Relaxed crystal structures

EuNbN2 (R-3m), relaxed in r2SCAN:
{"group": "R-3m", "cell": {"a": 3.245, "c": 16.858}, "sites": [["Eu", "3a", 0, 0, 0], ["Nb", "3b", 0, 0, 0.5], ["N", "6c", 0, 0, 0.2352]]}

YbNbN2 (R-3m), relaxed in r2SCAN:
{"group": "R-3m", "cell": {"a": 3.202, "c": 16.01}, "sites": [["Yb", "3a", 0, 0, 0], ["Nb", "3b", 0, 0, 0.5], ["N", "6c", 0, 0, 0.2419]]}

YbTiN2 (R-3m), relaxed in r2SCAN:
{"group": "R-3m", "cell": {"a": 3.145, "c": 15.792}, "sites": [["Yb", "3a", 0, 0, 0], ["Ti", "3b", 0, 0, 0.5], ["N", "6c", 0, 0, 0.2395]]}

EuTiN2 (R-3m), relaxed in r2SCAN:
{"group": "R-3m", "cell": {"a": 3.183, "c": 16.732}, "sites": [["Eu", "3a", 0, 0, 0], ["Ti", "3b", 0, 0, 0.5], ["N", "6c", 0, 0, 0.2336]]}
